Relaxed structures: F-43m ZnTe(110) on P3221 SiO2(10-11)

4 cells of ZnTe(110) on 3 of SiO2(10-11), with [1-1-2] along [2-1-1-3]; the film is strained by −1.9% and −2.6% in the plane and +1.8% along its normal. The learned potential PET-MAD placed the film on the substrate, for up to three pairs of terminations. DFT then relaxed up to 6 Å on each side of the interface, with the rest of the substrate held and the rest of the film rigid, and the same atoms of each slab alone.

The interface (108 O, 54 Si, 36 Te and 36 Zn atoms), relaxed in r2SCAN+rVV10:
234
Lattice="2.437 6.8404 0 -12.185 6.8404 0 0 0 51.84" pbc="T T F"
O -8.968 6.982 6.773
O -4.094 6.982 6.773
O 0.78 6.982 6.773
O -6.568 5.485 6.92
O -1.694 5.485 6.92
O -9.005 12.325 6.92
Si -7.606 6.693 7.383
Si -2.732 6.693 7.383
Si 2.142 6.693 7.383
O -3.172 3.316 7.505
O -10.483 10.157 7.505
O -5.609 10.157 7.505
Si -6.869 4.304 7.963
Si -1.995 4.304 7.963
Si -9.306 11.144 7.963
O -11.675 7.887 8.117
O -6.801 7.887 8.117
O -1.927 7.887 8.117
Si -4.204 2.579 8.511
Si 0.67 2.579 8.511
O -5.615 3.442 8.527
O -0.741 3.442 8.527
Si -6.641 9.419 8.511
O -8.052 10.282 8.527
O -7.765 5.482 8.962
O -2.891 5.482 8.962
O -10.202 12.323 8.962
O -3.419 2.608 9.96
O -10.73 9.449 9.96
O -5.856 9.449 9.96
O -8.772 7.538 10.331
O -3.898 7.538 10.331
O 0.976 7.538 10.331
Si -8.576 5.924 10.352
Si -3.702 5.924 10.352
Si 1.172 5.924 10.352
O -5.158 5.261 10.553
O -0.284 5.261 10.553
O -7.595 12.101 10.553
Si -2.355 1.904 10.97
Si -9.666 8.745 10.97
Si -4.792 8.745 10.97
O -1.33 3.045 11.549
O -7.618 5.372 11.528
O -2.744 5.372 11.528
O -8.641 9.886 11.549
O -3.767 9.886 11.549
O -10.055 12.213 11.528
Si -6.179 4.657 11.676
Si -1.305 4.657 11.676
Si -8.616 11.497 11.676
O -10.51 8.105 12.186
O -5.636 8.105 12.186
O -0.762 8.105 12.186
O -5.636 5.041 13.144
O -0.762 5.041 13.144
O -8.073 11.881 13.144
Si -11.053 8.488 13.654
Si -6.179 8.488 13.654
Si -1.305 8.488 13.654
O -0.345 1.033 13.849
O -3.767 3.26 13.781
O 1.107 3.26 13.781
O -7.656 7.874 13.849
O -2.782 7.874 13.849
O -6.204 10.1 13.781
Si -4.701 4.455 14.326
Si 0.173 4.455 14.326
Si -7.138 11.295 14.326
O -10.093 7.877 14.802
O -5.219 7.877 14.802
O -0.345 7.877 14.802
O -8.641 5.65 14.87
O -3.767 5.65 14.87
O 1.107 5.65 14.87
Si -8.616 7.262 14.997
Si -3.742 7.262 14.997
Si 1.132 7.262 14.997
O -5.636 3.869 15.507
O -0.762 3.869 15.507
O -8.073 10.709 15.507
O -0.762 0.805 16.465
O -8.073 7.645 16.465
O -3.199 7.645 16.465
Si -6.179 4.253 16.976
Si -1.305 4.253 16.976
Si -8.616 11.093 16.976
O -6.204 5.864 17.102
O -1.33 5.864 17.102
O -8.641 12.705 17.102
O -2.782 3.638 17.171
O -10.093 10.478 17.171
O -5.219 10.478 17.171
Si -12.012 7.059 17.647
Si -7.138 7.059 17.647
Si -2.264 7.059 17.647
O -5.219 3.641 18.124
O -0.345 3.641 18.124
O -7.656 10.481 18.124
O -11.078 8.255 18.192
O -6.204 8.255 18.192
O -1.33 8.255 18.192
Si -3.742 3.026 18.319
Si -11.053 9.866 18.319
Si -6.179 9.866 18.319
O -8.073 6.474 18.829
O -3.199 6.474 18.829
O 1.675 6.474 18.829
O -3.199 3.41 19.787
O -10.51 10.25 19.787
O -5.636 10.25 19.787
Si -8.603 6.829 20.315
Si -3.694 6.842 20.312
Si 1.179 6.804 20.332
O -3.729 8.455 20.419
O -1.373 1.574 20.466
O -0.258 6.108 20.535
O -5.155 6.223 20.547
O -8.747 8.429 20.505
O -10.03 6.124 20.55
Si -4.672 9.652 20.925
Si -2.299 2.788 20.965
Si -9.656 9.65 21.04
O -2.704 6.235 21.43
O -7.58 6.267 21.424
O -6.159 3.992 21.463
O 2.184 6.282 21.492
O -1.347 3.94 21.565
O -8.699 10.825 21.578
Si -6.142 5.596 21.66
Si -1.264 5.556 21.675
Si -8.559 12.427 21.734
O -3.333 2.247 22.089
O -5.672 9.079 22.063
O -10.575 9.114 22.29
O -0.743 5.936 23.141
O -10.408 5.92 23.205
O -5.634 5.902 23.16
Si -3.769 2.759 23.546
Si -6.082 9.686 23.491
O -5.811 11.271 23.5
O -3.547 4.351 23.677
Si -10.997 9.45 23.825
O -2.853 9.28 23.932
O -7.637 9.464 23.891
O 1.066 4.199 23.976
O -0.231 1.938 24.232
Si -9.138 5.609 24.203
Si -4.481 5.555 24.224
O -8.204 6.953 24.203
Si 0.022 5.356 24.448
O -3.532 6.838 24.425
O -2.857 1.987 24.625
O -5.269 8.87 24.608
Si -8.374 8.4 24.845
O 0.998 6.58 24.913
Si -3.756 8.373 24.938
O -9.927 8.855 24.92
Si -1.472 1.318 25.03
O -0.973 4.894 25.577
O -5.179 5.138 25.661
O -7.054 12.128 25.697
Te -7.045 8.498 27.109
Zn -1.709 4.513 27.202
Zn -3.981 8.121 27.228
Zn -7.253 11.116 27.244
Te -9.76 11.75 27.32
Te -4.24 5.406 27.391
Te -1.621 1.903 27.5
Zn -11.764 7.234 28.076
Zn -5.732 4.47 29.427
Te -8.233 5.121 29.367
Zn -8.068 7.72 29.401
Zn -0.753 7.823 29.517
Te -0.892 5.256 29.592
Te -3.199 8.717 29.59
Zn -10.609 11.208 29.634
Te -10.472 8.593 29.765
Te -2.034 1.805 31.725
Te -4.543 5.225 31.677
Zn -4.454 7.819 31.739
Te -6.918 8.587 31.655
Zn -6.827 11.201 31.665
Zn -2.081 4.41 31.757
Zn -11.787 7.726 31.815
Te -9.333 11.992 31.768
Zn -5.671 4.381 33.913
Te -8.139 5.203 33.913
Te -0.828 5.203 33.913
Zn -8.108 7.801 33.913
Zn -0.797 7.801 33.913
Te -10.576 8.623 33.913
Te -3.265 8.623 33.913
Zn -10.545 11.222 33.913
Te -2.046 1.782 36.103
Zn -2.015 4.381 36.103
Te -4.483 5.203 36.103
Zn -11.763 7.801 36.103
Zn -4.452 7.801 36.103
Te -6.921 8.623 36.103
Zn -6.889 11.222 36.103
Te -9.357 12.043 36.103
Zn -5.671 4.381 38.292
Te -8.139 5.203 38.292
Te -0.828 5.203 38.292
Zn -8.108 7.801 38.292
Zn -0.797 7.801 38.292
Te -10.576 8.623 38.292
Te -3.265 8.623 38.292
Zn -10.545 11.222 38.292
Zn -2.024 4.374 40.446
Zn -11.772 7.794 40.446
Zn -4.461 7.794 40.446
Zn -6.898 11.215 40.446
Te -2.064 1.771 40.501
Te -4.501 5.191 40.501
Te -6.938 8.611 40.501
Te -9.375 12.032 40.501
Te -8.132 5.21 42.623
Te -0.821 5.21 42.623
Te -10.569 8.63 42.623
Te -3.258 8.63 42.623
Zn -5.646 4.398 42.763
Zn -8.083 7.819 42.763
Zn -0.772 7.819 42.763
Zn -10.52 11.239 42.763
Zn 0.033 0.689 44.317
Zn -2.404 4.11 44.317
Zn -4.841 7.53 44.317
Zn -7.278 10.95 44.317
Te -2.193 1.681 45.074
Te -4.63 5.101 45.074
Te -7.067 8.522 45.074
Te -9.504 11.942 45.074

The strained slab of F-43m ZnTe(110) alone (36 Te and 36 Zn atoms), relaxed in r2SCAN+rVV10:
72
Lattice="2.437 6.8404 0 -12.185 6.8404 0 0 0 32" pbc="T T F"
Te -2.2 1.683 7.03
Te -4.638 5.102 7.027
Te -7.074 8.521 7.028
Te -9.51 11.941 7.031
Zn 0.027 0.688 7.791
Zn -2.411 4.11 7.791
Zn -4.848 7.53 7.79
Zn -7.285 10.949 7.79
Zn -5.652 4.399 9.341
Zn -8.089 7.819 9.341
Zn -0.778 7.818 9.342
Zn -10.526 11.239 9.342
Te -8.138 5.209 9.484
Te -0.828 5.208 9.485
Te -10.575 8.629 9.485
Te -3.264 8.63 9.484
Te -2.069 1.773 11.602
Te -4.506 5.193 11.602
Te -6.943 8.614 11.602
Te -9.379 12.034 11.603
Zn -2.031 4.375 11.66
Zn -11.778 7.796 11.66
Zn -4.468 7.796 11.659
Zn -6.904 11.216 11.659
Zn -5.673 4.385 13.813
Te -8.141 5.206 13.813
Te -0.83 5.206 13.813
Zn -8.11 7.805 13.813
Zn -0.799 7.805 13.813
Te -10.578 8.627 13.813
Te -3.267 8.627 13.813
Zn -10.546 11.225 13.813
Te -2.048 1.786 16.002
Zn -2.017 4.385 16.002
Te -4.485 5.206 16.002
Zn -11.765 7.805 16.002
Zn -4.454 7.805 16.002
Te -6.922 8.627 16.002
Zn -6.891 11.225 16.002
Te -9.359 12.047 16.002
Zn -5.673 4.385 18.192
Te -8.141 5.206 18.192
Te -0.83 5.206 18.192
Zn -8.11 7.805 18.192
Zn -0.799 7.805 18.192
Te -10.578 8.627 18.192
Te -3.267 8.627 18.192
Zn -10.546 11.225 18.192
Zn -2.026 4.378 20.346
Zn -11.774 7.798 20.346
Zn -4.463 7.798 20.346
Zn -6.9 11.218 20.346
Te -2.066 1.775 20.4
Te -4.503 5.195 20.4
Te -6.94 8.615 20.4
Te -9.377 12.035 20.4
Te -8.134 5.213 22.523
Te -0.823 5.213 22.523
Te -10.571 8.633 22.523
Te -3.26 8.633 22.523
Zn -5.647 4.402 22.663
Zn -8.085 7.822 22.663
Zn -0.773 7.822 22.663
Zn -10.521 11.243 22.663
Zn 0.031 0.693 24.216
Zn -2.406 4.113 24.216
Zn -4.843 7.534 24.216
Zn -7.28 10.954 24.216
Te -2.195 1.685 24.973
Te -4.632 5.105 24.973
Te -7.069 8.525 24.973
Te -9.506 11.945 24.973

The interface (108 O, 54 Si, 36 Te and 36 Zn atoms), relaxed in r2SCAN+rVV10:
234
Lattice="2.437 6.8404 0 -12.185 6.8404 0 0 0 53.76" pbc="T T F"
O -0.618 2.595 6.984
O -7.929 9.435 6.984
O -3.055 9.435 6.984
Si -1.241 3.105 8.277
Si -8.552 9.945 8.277
Si -3.678 9.945 8.277
O -6.097 4.836 8.477
O -1.223 4.836 8.477
O -8.534 11.677 8.477
O -2.802 2.795 8.665
O -10.113 9.635 8.665
O -5.239 9.635 8.665
Si -6.719 5.871 9.44
Si -1.845 5.871 9.44
Si -9.156 12.712 9.44
O -11.034 7.322 9.536
O -6.16 7.322 9.536
O -1.286 7.322 9.536
Si -3.779 2.146 9.727
O -0.416 2.668 9.673
Si -11.091 8.986 9.727
Si -6.216 8.986 9.727
O -7.727 9.509 9.673
O -2.853 9.509 9.673
O -8.015 5.514 10.282
O -3.141 5.514 10.282
O 1.733 5.514 10.282
O -3.243 2.411 11.234
O -10.554 9.251 11.234
O -5.68 9.251 11.234
Si -8.625 5.906 11.756
Si -3.751 5.906 11.756
Si 1.123 5.906 11.756
O -5.261 5.304 11.851
O -0.387 5.304 11.851
O -8.641 7.499 11.859
O -3.767 7.499 11.859
O 1.107 7.499 11.859
O -7.698 12.145 11.851
Si -2.279 1.862 12.385
Si -9.59 8.702 12.385
Si -4.716 8.702 12.385
O -1.33 3.045 12.93
O -7.673 5.252 12.871
O -2.799 5.252 12.871
O -8.641 9.886 12.93
O -3.767 9.886 12.93
O -10.11 12.092 12.871
Si -6.179 4.657 13.057
Si -1.305 4.657 13.057
Si -8.616 11.497 13.057
O -10.51 8.105 13.567
O -5.636 8.105 13.567
O -0.762 8.105 13.567
O -5.636 5.041 14.525
O -0.762 5.041 14.525
O -8.073 11.881 14.525
Si -11.053 8.488 15.035
Si -6.179 8.488 15.035
Si -1.305 8.488 15.035
O -0.345 1.033 15.23
O -3.767 3.26 15.162
O 1.107 3.26 15.162
O -7.656 7.874 15.23
O -2.782 7.874 15.23
O -6.204 10.1 15.162
Si -4.701 4.455 15.707
Si 0.173 4.455 15.707
Si -7.138 11.295 15.707
O -10.093 7.877 16.184
O -5.219 7.877 16.184
O -0.345 7.877 16.184
O -8.641 5.65 16.252
O -3.767 5.65 16.252
O 1.107 5.65 16.252
Si -8.616 7.262 16.379
Si -3.742 7.262 16.379
Si 1.132 7.262 16.379
O -5.636 3.869 16.889
O -0.762 3.869 16.889
O -8.073 10.709 16.889
O -0.762 0.805 17.847
O -8.073 7.645 17.847
O -3.199 7.645 17.847
Si -6.179 4.253 18.357
Si -1.305 4.253 18.357
Si -8.616 11.093 18.357
O -6.204 5.864 18.484
O -1.33 5.864 18.484
O -8.641 12.705 18.484
O -2.782 3.638 18.552
O -10.093 10.478 18.552
O -5.219 10.478 18.552
Si -12.012 7.059 19.029
Si -7.138 7.059 19.029
Si -2.264 7.059 19.029
O -5.219 3.641 19.505
O -0.345 3.641 19.505
O -7.656 10.481 19.505
O -11.078 8.255 19.574
O -6.204 8.255 19.574
O -1.33 8.255 19.574
Si -3.742 3.026 19.7
Si -11.053 9.866 19.7
Si -6.179 9.866 19.7
O -8.073 6.474 20.21
O -3.199 6.474 20.21
O 1.675 6.474 20.21
O -3.199 3.41 21.169
O -10.51 10.25 21.169
O -5.636 10.25 21.169
O -3.483 8.65 21.524
O -10.157 6.184 21.63
Si -8.726 6.878 21.61
Si 1.123 6.857 21.699
Si -3.655 7.039 21.658
O -1.354 1.627 21.832
O -8.746 8.445 21.883
O -0.32 6.212 21.99
O -5.242 6.77 21.98
Si -4.384 9.844 22.128
Si -2.317 2.813 22.379
O -5.981 4.36 22.363
Si -9.624 9.713 22.406
O -2.782 6.345 22.817
O 2.141 6.259 22.814
O -8.572 10.861 22.802
O -1.421 4.033 22.922
O -7.804 6.253 22.94
Si -8.586 12.458 22.887
Si -6.086 5.831 22.974
Si -1.345 5.635 23.124
O -3.327 2.23 23.497
O -4.875 9.294 23.535
O -10.513 9.337 23.682
O -10.177 6.047 24.187
O -5.87 6.019 24.526
O -0.901 5.922 24.638
Si -8.626 5.973 24.589
O -6.942 9.085 24.946
Si -5.504 9.747 24.946
O -5.667 11.365 24.946
Si -3.501 2.756 25.038
O -4.14 4.231 24.966
O 1.245 4.568 25.3
Si -10.62 9.82 25.258
O -8.341 7.102 25.62
O -2.037 2.857 25.67
O 1.101 7.154 25.719
Si -4.867 5.46 25.773
Si 0.274 5.786 25.769
O -3.81 6.7 25.798
O 0.422 2.129 25.939
O -1.991 8.564 25.851
O -9.218 9.572 25.987
O -4.476 9.315 26.096
Si -7.924 8.606 26.155
Si -1.074 1.769 26.423
Si -3.425 8.107 26.462
O -7.184 8.593 27.525
Zn -5.957 4.767 27.8
O -1.308 1.823 27.967
O -3.392 7.896 28.047
Te -0.589 5.471 28.155
Te -8.243 5.304 28.742
Zn -0.244 8.002 29.042
Te -10.408 8.674 29.038
Zn -7.93 7.887 29.142
Te -2.622 9.351 29.237
Zn -10.628 11.174 29.342
Te -4.177 5.34 30.966
Zn -6.485 11.306 31.085
Zn -4.024 8.024 31.239
Te -6.524 8.702 31.196
Te -9.042 12.157 31.189
Zn -11.301 7.932 31.296
Te -1.644 1.792 31.369
Zn -1.995 4.295 31.705
Zn -5.261 4.601 33.319
Te -7.788 5.285 33.361
Zn -7.661 7.883 33.401
Zn -10.1 11.298 33.406
Te -0.416 5.299 33.456
Zn -0.474 7.893 33.499
Te -10.138 8.713 33.477
Te -2.888 8.795 33.455
Te -1.663 1.888 35.615
Zn -1.632 4.486 35.615
Te -4.1 5.308 35.615
Zn -11.38 7.906 35.615
Zn -4.069 7.906 35.615
Te -6.537 8.728 35.615
Zn -6.506 11.327 35.615
Te -8.974 12.148 35.615
Zn -5.287 4.486 37.805
Te -7.755 5.308 37.805
Te -0.444 5.308 37.805
Zn -7.724 7.906 37.805
Zn -0.413 7.906 37.805
Te -10.193 8.728 37.805
Te -2.881 8.728 37.805
Zn -10.161 11.327 37.805
Te -1.663 1.888 39.995
Zn -1.632 4.486 39.994
Te -4.1 5.308 39.995
Zn -11.38 7.906 39.994
Zn -4.069 7.906 39.994
Te -6.537 8.728 39.995
Zn -6.506 11.327 39.994
Te -8.974 12.148 39.995
Zn -5.296 4.479 42.148
Zn -7.734 7.899 42.148
Zn -0.422 7.899 42.148
Zn -10.171 11.32 42.148
Te -7.773 5.296 42.203
Te -0.462 5.296 42.203
Te -10.21 8.716 42.203
Te -2.899 8.716 42.203
Te -1.656 1.894 44.325
Te -4.093 5.315 44.325
Te -6.53 8.735 44.325
Te -8.967 12.155 44.325
Zn -1.607 4.503 44.465
Zn -11.355 7.924 44.465
Zn -4.044 7.924 44.465
Zn -6.481 11.344 44.465
Zn -5.676 4.215 46.019
Zn -8.113 7.635 46.019
Zn -0.802 7.635 46.019
Zn -10.55 11.055 46.019
Te -7.902 5.206 46.776
Te -0.591 5.206 46.776
Te -10.339 8.627 46.776
Te -3.028 8.627 46.776

The slab of P3221 SiO2(10-11) alone (108 O and 54 Si atoms), relaxed in r2SCAN+rVV10:
162
Lattice="2.437 6.8404 0 -12.185 6.8404 0 0 0 34.56" pbc="T T F"
O -0.618 2.595 6.79
O -7.929 9.435 6.79
O -3.055 9.435 6.79
Si -1.241 3.105 8.084
Si -8.552 9.945 8.084
Si -3.678 9.945 8.084
O -6.097 4.836 8.283
O -1.223 4.836 8.283
O -8.534 11.677 8.283
O -2.802 2.795 8.471
O -10.113 9.635 8.471
O -5.239 9.635 8.471
Si -6.719 5.871 9.246
Si -1.845 5.871 9.246
Si -9.156 12.712 9.246
O -11.034 7.322 9.341
O -6.16 7.322 9.341
O -1.286 7.322 9.341
Si -3.779 2.146 9.533
O -0.416 2.668 9.479
Si -11.091 8.986 9.533
Si -6.216 8.986 9.533
O -7.727 9.509 9.479
O -2.853 9.509 9.479
O -8.015 5.514 10.088
O -3.141 5.514 10.088
O 1.733 5.514 10.088
O -3.243 2.411 11.04
O -10.554 9.251 11.04
O -5.68 9.251 11.04
Si -8.625 5.906 11.562
Si -3.751 5.906 11.562
Si 1.123 5.906 11.562
O -5.261 5.304 11.657
O -0.387 5.304 11.657
O -8.641 7.499 11.665
O -3.767 7.499 11.665
O 1.107 7.499 11.665
O -7.698 12.145 11.657
Si -2.279 1.862 12.191
Si -9.59 8.702 12.191
Si -4.716 8.702 12.191
O -1.33 3.045 12.737
O -7.673 5.252 12.678
O -2.799 5.252 12.678
O -8.641 9.886 12.737
O -3.767 9.886 12.737
O -10.11 12.092 12.678
Si -6.179 4.657 12.863
Si -1.305 4.657 12.863
Si -8.616 11.497 12.863
O -10.51 8.105 13.373
O -5.636 8.105 13.373
O -0.762 8.105 13.373
O -5.636 5.041 14.331
O -0.762 5.041 14.331
O -8.073 11.881 14.331
Si -11.053 8.488 14.841
Si -6.179 8.488 14.841
Si -1.305 8.488 14.841
O -0.345 1.033 15.037
O -3.767 3.26 14.968
O 1.107 3.26 14.968
O -7.656 7.874 15.037
O -2.782 7.874 15.037
O -6.204 10.1 14.968
Si -4.701 4.455 15.513
Si 0.173 4.455 15.513
Si -7.138 11.295 15.513
O -10.093 7.877 15.99
O -5.219 7.877 15.99
O -0.345 7.877 15.99
O -8.641 5.65 16.058
O -3.767 5.65 16.058
O 1.107 5.65 16.058
Si -8.616 7.262 16.185
Si -3.742 7.262 16.185
Si 1.132 7.262 16.185
O -5.636 3.869 16.695
O -0.762 3.869 16.695
O -8.073 10.709 16.695
O -0.762 0.805 17.653
O -8.073 7.645 17.653
O -3.199 7.645 17.653
Si -6.179 4.253 18.163
Si -1.305 4.253 18.163
Si -8.616 11.093 18.163
O -6.204 5.864 18.29
O -1.33 5.864 18.29
O -8.641 12.705 18.29
O -2.782 3.638 18.358
O -10.093 10.478 18.358
O -5.219 10.478 18.358
Si -12.012 7.059 18.835
Si -7.138 7.059 18.835
Si -2.264 7.059 18.835
O -5.219 3.641 19.311
O -0.345 3.641 19.311
O -7.656 10.481 19.311
O -11.078 8.255 19.38
O -6.204 8.255 19.38
O -1.33 8.255 19.38
Si -3.742 3.026 19.506
Si -11.053 9.866 19.506
Si -6.179 9.866 19.506
O -8.073 6.474 20.016
O -3.199 6.474 20.016
O 1.675 6.474 20.016
O -3.199 3.41 20.975
O -10.51 10.25 20.975
O -5.636 10.25 20.975
Si -8.721 6.936 21.406
O -10.206 6.348 21.486
Si -3.779 6.869 21.46
Si 1.085 6.886 21.465
O -3.768 8.471 21.549
O -1.392 1.638 21.601
O -5.324 6.344 21.615
O -0.423 6.317 21.634
O -8.623 8.505 21.617
Si -4.699 9.643 22.143
Si -2.3 2.84 22.215
Si -9.584 9.711 22.204
O -8.554 10.924 22.52
O -1.288 4.046 22.618
O -6.207 4.056 22.6
O -2.887 6.17 22.649
O 2.006 6.17 22.631
Si -6.215 5.635 22.742
O -7.827 6.209 22.728
Si -8.636 12.505 22.681
Si -1.344 5.628 22.757
O -5.667 9.093 23.294
O -3.239 2.456 23.42
O -10.415 9.215 23.427
O -10.273 6.088 24.03
O -0.726 6.02 24.235
O -5.607 6.061 24.192
O -0.354 1.638 24.258
O -2.931 8.614 24.3
Si -8.73 5.939 24.435
Si -6.158 9.693 24.744
O -5.796 11.291 24.654
Si -3.972 2.515 24.969
O 1.076 4.15 24.989
Si -11.199 9.272 24.978
O -7.7 9.461 24.957
O -3.846 4.237 25.079
Si 0.567 5.594 25.065
Si -4.38 5.678 25.118
O -8.074 6.969 25.379
Si -1.155 1.509 25.682
O -2.705 1.852 25.75
Si -3.674 8.481 25.761
O -9.997 8.6 25.806
O -5.175 9.025 25.833
O 1.254 6.674 25.957
O -3.788 6.811 26.012
Si -8.413 8.476 26.146
O -0.111 2.441 26.436
O -2.513 9.287 26.491
O -7.811 8.604 27.534
